Relaxed crystal structures

Cr4AlB4 (Immm), no spin, relaxed in r2SCAN:
{"group": "Immm", "cell": {"a": 2.915, "b": 2.902, "c": 18.751}, "sites": [["Al", "2a", 0, 0, 0], ["Cr", "4i", 0, 0, 0.4125], ["Cr", "4j", 0.5, 0, 0.2075], ["B", "4i", 0, 0, 0.1192], ["B", "4j", 0.5, 0, 0.3279]]}

Cr4CoAlB4 (Pmm2), relaxed in r2SCAN:
{"group": "Pmm2", "cell": {"a": 2.92, "b": 2.905, "c": 10.667}, "sites": [["Al", "1a", 0, 0, 0], ["Cr", "1d", 0.5, 0.5, 0.1605], ["B", "1a", 0, 0, 0.2143], ["B", "1b", 0, 0.5, 0.3085], ["Cr", "1c", 0.5, 0, 0.3703], ["Cr", "1b", 0, 0.5, 0.5207], ["B", "1c", 0.5, 0, 0.5809], ["B", "1d", 0.5, 0.5, 0.6745], ["Cr", "1a", 0, 0, 0.7341], ["Co", "1d", 0.5, 0.5, 0.8755]]}

Cr4CoAl2B4 (Immm), relaxed in r2SCAN:
{"group": "Immm", "cell": {"a": 2.909, "b": 2.898, "c": 24.293}, "sites": [["Co", "2a", 0, 0, 0], ["Al", "4i", 0, 0, 0.4443], ["Cr", "4i", 0, 0, 0.1244], ["Cr", "4j", 0.5, 0, 0.2829], ["B", "4i", 0, 0, 0.3512], ["B", "4j", 0.5, 0, 0.1898]]}

Cr14Ni3Al4B14 (Cmmm), relaxed in r2SCAN:
{"group": "Cmmm", "cell": {"a": 2.907, "b": 74.727, "c": 2.901}, "sites": [["Ni", "2a", 0, 0, 0], ["Ni", "4i", 0, 0.0381, 0], ["Al", "4j", 0, 0.4812, 0.5], ["Al", "4j", 0, 0.4437, 0.5], ["Cr", "4i", 0, 0.0786, 0], ["Cr", "4j", 0, 0.1087, 0.5], ["Cr", "4i", 0, 0.3698, 0], ["Cr", "4i", 0, 0.1607, 0], ["Cr", "4j", 0, 0.3173, 0.5], ["Cr", "4i", 0, 0.2871, 0], ["Cr", "4j", 0, 0.2349, 0.5], ["B", "4j", 0, 0.4134, 0.5], ["B", "4i", 0, 0.4, 0], ["B", "4j", 0, 0.1388, 0.5], ["B", "4j", 0, 0.3476, 0.5], ["B", "4i", 0, 0.191, 0], ["B", "4j", 0, 0.2046, 0.5], ["B", "4i", 0, 0.2568, 0]]}

Cr4Tc2NiAl2B6 (Cmmm), relaxed in r2SCAN:
{"group": "Cmmm", "cell": {"a": 2.961, "b": 32.763, "c": 2.961}, "sites": [["Ni", "2a", 0, 0, 0], ["Al", "4j", 0, 0.4585, 0.5], ["Tc", "4i", 0, 0.0935, 0], ["Cr", "4j", 0, 0.1655, 0.5], ["Cr", "4i", 0, 0.2841, 0], ["B", "4j", 0, 0.3837, 0.5], ["B", "4i", 0, 0.3522, 0], ["B", "4j", 0, 0.2344, 0.5]]}

Cr4Tc2NiAl2B6 (Cmmm), relaxed in PBEsol:
{"group": "Cmmm", "cell": {"a": 2.932, "b": 32.869, "c": 2.933}, "sites": [["Ni", "2a", 0, 0, 0], ["Al", "4j", 0, 0.458, 0.5], ["Tc", "4i", 0, 0.0945, 0], ["Cr", "4j", 0, 0.1667, 0.5], ["Cr", "4i", 0, 0.2837, 0], ["B", "4j", 0, 0.3826, 0.5], ["B", "4i", 0, 0.3514, 0], ["B", "4j", 0, 0.2345, 0.5]]}

V2CrTcNiAlB4 (Pmm2), relaxed in r2SCAN:
{"group": "Pmm2", "cell": {"a": 3.008, "b": 2.953, "c": 10.829}, "sites": [["Al", "1a", 0, 0, 0], ["Tc", "1d", 0.5, 0.5, 0.1598], ["B", "1a", 0, 0, 0.2267], ["B", "1b", 0, 0.5, 0.3209], ["V", "1c", 0.5, 0, 0.3805], ["Cr", "1b", 0, 0.5, 0.5294], ["B", "1c", 0.5, 0, 0.5899], ["B", "1d", 0.5, 0.5, 0.681], ["V", "1a", 0, 0, 0.74], ["Ni", "1d", 0.5, 0.5, 0.8821]]}

V7Tc7Ni3Al4B14 (Amm2), relaxed in r2SCAN:
{"group": "Amm2", "cell": {"a": 3.029, "b": 2.979, "c": 77.072}, "sites": [["Ni", "2a", 0, 0, 0], ["Ni", "2a", 0, 0, 0.0356], ["Ni", "2a", 0, 0, 0.9645], ["Al", "2b", 0.5, 0, 0.5176], ["Al", "2b", 0.5, 0, 0.5527], ["Al", "2b", 0.5, 0, 0.4472], ["Al", "2b", 0.5, 0, 0.4825], ["Tc", "2a", 0, 0, 0.0746], ["Tc", "2b", 0.5, 0, 0.1276], ["Tc", "2a", 0, 0, 0.1812], ["Tc", "2b", 0.5, 0, 0.2346], ["Tc", "2a", 0, 0, 0.288], ["Tc", "2b", 0.5, 0, 0.3415], ["Tc", "2a", 0, 0, 0.3947], ["V", "2a", 0, 0, 0.6054], ["V", "2b", 0.5, 0, 0.6586], ["V", "2a", 0, 0, 0.7121], ["V", "2b", 0.5, 0, 0.7655], ["V", "2a", 0, 0, 0.8189], ["V", "2b", 0.5, 0, 0.8725], ["V", "2a", 0, 0, 0.9256], ["B", "2b", 0.5, 0, 0.5841], ["B", "2b", 0.5, 0, 0.0972], ["B", "2a", 0, 0, 0.6376], ["B", "2a", 0, 0, 0.1507], ["B", "2b", 0.5, 0, 0.6909], ["B", "2b", 0.5, 0, 0.2041], ["B", "2a", 0, 0, 0.7444], ["B", "2a", 0, 0, 0.2575], ["B", "2b", 0.5, 0, 0.7978], ["B", "2b", 0.5, 0, 0.311], ["B", "2a", 0, 0, 0.8513], ["B", "2a", 0, 0, 0.3643], ["B", "2b", 0.5, 0, 0.9049], ["B", "2b", 0.5, 0, 0.4178]]}

V7Tc7Ni3Al4B14 (Amm2), relaxed in PBEsol:
{"group": "Amm2", "cell": {"a": 3.016, "b": 2.971, "c": 76.868}, "sites": [["Ni", "2a", 0, 0, 0], ["Ni", "2a", 0, 0, 0.0359], ["Ni", "2a", 0, 0, 0.9643], ["Al", "2b", 0.5, 0, 0.5178], ["Al", "2b", 0.5, 0, 0.553], ["Al", "2b", 0.5, 0, 0.447], ["Al", "2b", 0.5, 0, 0.4825], ["Tc", "2a", 0, 0, 0.075], ["Tc", "2b", 0.5, 0, 0.1279], ["Tc", "2a", 0, 0, 0.1814], ["Tc", "2b", 0.5, 0, 0.2347], ["Tc", "2a", 0, 0, 0.288], ["Tc", "2b", 0.5, 0, 0.3414], ["Tc", "2a", 0, 0, 0.3945], ["V", "2a", 0, 0, 0.6058], ["V", "2b", 0.5, 0, 0.6589], ["V", "2a", 0, 0, 0.7123], ["V", "2b", 0.5, 0, 0.7656], ["V", "2a", 0, 0, 0.8189], ["V", "2b", 0.5, 0, 0.8724], ["V", "2a", 0, 0, 0.9254], ["B", "2b", 0.5, 0, 0.5845], ["B", "2b", 0.5, 0, 0.0976], ["B", "2a", 0, 0, 0.6379], ["B", "2a", 0, 0, 0.151], ["B", "2b", 0.5, 0, 0.6911], ["B", "2b", 0.5, 0, 0.2043], ["B", "2a", 0, 0, 0.7445], ["B", "2a", 0, 0, 0.2576], ["B", "2b", 0.5, 0, 0.7978], ["B", "2b", 0.5, 0, 0.311], ["B", "2a", 0, 0, 0.8511], ["B", "2a", 0, 0, 0.3642], ["B", "2b", 0.5, 0, 0.9046], ["B", "2b", 0.5, 0, 0.4176]]}

V7Tc7Ni3Al4B14 (Amm2), no spin, relaxed in r2SCAN:
{"group": "Amm2", "cell": {"a": 3.022, "b": 2.983, "c": 77.047}, "sites": [["Ni", "2a", 0, 0, 0], ["Ni", "2a", 0, 0, 0.0355], ["Ni", "2a", 0, 0, 0.965], ["Al", "2b", 0.5, 0, 0.5176], ["Al", "2b", 0.5, 0, 0.5526], ["Al", "2b", 0.5, 0, 0.4467], ["Al", "2b", 0.5, 0, 0.4825], ["Tc", "2a", 0, 0, 0.0745], ["Tc", "2b", 0.5, 0, 0.1276], ["Tc", "2a", 0, 0, 0.1811], ["Tc", "2b", 0.5, 0, 0.2346], ["Tc", "2a", 0, 0, 0.288], ["Tc", "2b", 0.5, 0, 0.3415], ["Tc", "2a", 0, 0, 0.9269], ["V", "2a", 0, 0, 0.6053], ["V", "2b", 0.5, 0, 0.6586], ["V", "2a", 0, 0, 0.7121], ["V", "2b", 0.5, 0, 0.7655], ["V", "2a", 0, 0, 0.8189], ["V", "2b", 0.5, 0, 0.8748], ["V", "2b", 0.5, 0, 0.4074], ["B", "2b", 0.5, 0, 0.5841], ["B", "2b", 0.5, 0, 0.0971], ["B", "2a", 0, 0, 0.6376], ["B", "2a", 0, 0, 0.1507], ["B", "2b", 0.5, 0, 0.6909], ["B", "2b", 0.5, 0, 0.204], ["B", "2a", 0, 0, 0.7444], ["B", "2a", 0, 0, 0.2575], ["B", "2b", 0.5, 0, 0.7978], ["B", "2b", 0.5, 0, 0.311], ["B", "2a", 0, 0, 0.8512], ["B", "2a", 0, 0, 0.3635], ["B", "2a", 0, 0, 0.3858], ["B", "2a", 0, 0, 0.8975]]}
